Relaxed structures from a DFT study of the aqueous equilibrium [Ni(H2O)6]²⁺ + C5HF6O2⁻ ⇌ [Ni(C5HF6O2)(H2O)4]⁺ + 2 H2O; ligand, in any protonation state: hexafluoroacetylacetonate

They can include metastable forms and fragments. Learned potentials proposed many of the starting structures.

A dissolved species (5 C, 6 F, 9 H, 1 Ni and 6 O atoms, charge +1, triplet), relaxed in B3LYP-D4 in a continuum of water:
27
pbc="F F F"
Ni -0.195 -0.945 -0.937
F 2.054 0.971 3.531
C 1.972 -0.079 2.702
F 1.578 -1.142 3.428
F 3.215 -0.34 2.252
C 1.011 0.143 1.51
O 0.923 -0.86 0.759
C 0.375 1.387 1.389
C -0.494 1.684 0.332
C -1.154 3.082 0.294
F -0.927 3.672 -0.893
F -0.716 3.912 1.251
F -2.49 2.968 0.436
O -0.842 0.954 -0.63
H 0.567 2.148 2.14
O 0.51 -2.882 -1.271
O -1.855 -1.686 0.111
O -1.313 -1.112 -2.698
O 1.434 -0.209 -2.034
H -1.16 -0.388 -3.328
H -2.279 -1.005 0.66
H 1.605 -0.678 -2.867
H -0.17 -3.517 -1.549
H 1.328 0.724 -2.282
H -1.636 -2.406 0.726
H 0.931 -3.28 -0.491
H -2.272 -1.117 -2.543

A dissolved species (5 C, 6 F, 11 H, 1 Ni and 7 O atoms, charge +1, triplet), relaxed in B3LYP-D4 in a continuum of water:
30
pbc="F F F"
Ni 1.157 0.549 -1.122
F -0.355 -2.721 3.803
C -0.935 -1.514 3.654
F -0.392 -0.696 4.58
F -2.235 -1.654 3.958
C -0.659 -0.956 2.23
O 0.561 -0.885 1.96
C -1.776 -0.604 1.457
C -1.75 -0.042 0.17
C -3.125 0.27 -0.486
F -3.224 1.591 -0.74
F -4.19 -0.077 0.252
F -3.229 -0.369 -1.669
O -0.803 0.278 -0.576
H -2.755 -0.773 1.896
O 0.664 2.479 -1.766
O 3.127 0.845 -1.74
O 0.626 -0.139 -3.023
O 1.656 -1.359 -0.47
O 1.58 1.333 0.751
H 2.53 1.437 0.919
H 3.217 1.333 -2.574
H 1.218 -0.814 -3.394
H 1.123 3.181 -1.277
H 1.239 -1.416 0.423
H -0.26 -0.54 -3.033
H 0.862 2.644 -2.702
H 1.265 0.653 1.39
H 1.237 -2.054 -1.003
H 3.624 0.02 -1.869

A dissolved species (5 C, 6 F, 9 H, 1 Ni and 6 O atoms, charge +1, triplet), relaxed in B3LYP-D4 in a continuum of water:
27
pbc="F F F"
Ni 0.564 -0.319 1.096
F -2.14 -2.73 -1.875
C -2.51 -1.445 -1.718
F -3.576 -1.434 -0.894
F -2.917 -0.991 -2.911
C -1.352 -0.626 -1.1
O -0.945 -1.103 -0.011
C -0.904 0.514 -1.781
C 0.127 1.327 -1.288
C 0.524 2.582 -2.102
F 0.217 3.695 -1.408
F 1.851 2.599 -2.321
F -0.085 2.667 -3.294
O 0.797 1.197 -0.234
H -1.375 0.78 -2.722
O 0.423 -1.922 2.429
O 1.958 -1.437 -0.013
O 2.05 0.502 2.315
O -0.856 0.817 2.148
H -1.656 0.315 2.378
H 2.317 -2.193 0.479
H -0.373 -2.46 2.283
H 2.727 -0.137 2.593
H 2.733 -0.92 -0.288
H 2.542 1.219 1.88
H 0.383 -1.659 3.364
H -0.52 1.162 2.992

A dissolved species (5 C, 6 F, 9 H, 1 Ni and 6 O atoms, charge +1, triplet), relaxed in B3LYP-D4 in a continuum of water:
27
pbc="F F F"
Ni -1.038 -0.312 -0.645
F 1.689 1.938 3.363
C 0.472 1.733 2.84
F -0.101 2.939 2.658
F -0.26 1.077 3.759
C 0.49 0.946 1.509
O -0.661 0.704 1.069
C 1.732 0.608 0.953
C 1.853 -0.098 -0.252
C 3.273 -0.405 -0.783
F 3.45 0.171 -1.987
F 3.432 -1.732 -0.947
F 4.255 0.025 0.021
O 0.946 -0.536 -1.002
H 2.636 0.908 1.475
O -1.441 -1.355 -2.408
O -3.09 -0.039 -0.344
O -1.027 -2.097 0.467
O -0.973 1.502 -1.71
H -2.316 -1.775 -2.44
H -0.807 -2.07 -2.587
H -3.295 0.266 0.555
H -3.624 -0.842 -0.467
H -1.639 -2.085 1.222
H -1.282 -2.876 -0.055
H -1.777 2.035 -1.593
H -0.896 1.371 -2.67

A dissolved species with 12 outer waters (5 C, 6 F, 33 H, 1 Ni and 18 O atoms, charge +1, triplet), relaxed in B3LYP-D4 in a continuum of water:
63
pbc="F F F"
Ni 0.614 -0.156 0.257
F 3.374 -0.933 4.083
C 3.554 0.25 3.467
F 4.663 0.145 2.71
F 3.795 1.167 4.414
C 2.331 0.583 2.578
O 2.111 -0.28 1.691
C 1.629 1.763 2.846
C 0.489 2.15 2.127
C -0.236 3.443 2.572
F -0.625 4.162 1.508
F 0.523 4.237 3.344
F -1.342 3.133 3.278
O -0.064 1.564 1.166
H 1.97 2.399 3.657
O 1.262 -1.904 -0.741
O -0.644 -1.369 1.399
O -0.882 0.111 -1.145
O 1.95 0.944 -0.91
H -1.062 1.067 -1.35
H -1.285 -0.905 1.999
H 2.071 0.531 -1.791
H 0.479 -2.517 -0.8
H 1.681 1.888 -1.071
H -0.147 -2.018 1.962
H 1.931 -2.378 -0.192
H -1.757 -0.267 -0.877
O -2.428 -0.077 2.97
H -3.192 -0.626 3.2
H -2.76 0.566 2.297
O 2.965 -2.844 1.16
H 3.878 -3.166 1.127
H 3.005 -1.909 1.45
O -2.573 -2.493 -2.775
H -1.917 -1.98 -3.304
H -3.053 -3.056 -3.401
O 2.077 -0.832 -3.114
H 2.91 -1.161 -3.483
H 1.883 -1.402 -2.332
O -1.007 -3.336 -0.614
H -1.594 -3.11 -1.37
H -1.234 -2.7 0.094
O -3.375 -0.858 -0.689
H -3.432 -1.443 0.083
H -3.284 -1.463 -1.461
O -1.324 1.825 -4.565
H -1.103 0.878 -4.38
H -2.168 1.802 -5.04
O -2.968 1.638 0.88
H -2.002 1.731 0.769
H -3.226 0.979 0.212
O -1.346 2.634 -1.979
H -1.434 2.437 -2.949
H -2.178 3.044 -1.7
O 0.762 -3.21 2.816
H 0.347 -4.084 2.764
H 1.585 -3.281 2.283
O 1.138 3.488 -1.254
H 1.556 3.946 -1.998
H 0.211 3.308 -1.545
O -0.669 -0.721 -3.724
H 0.287 -0.903 -3.835
H -0.719 -0.431 -2.778
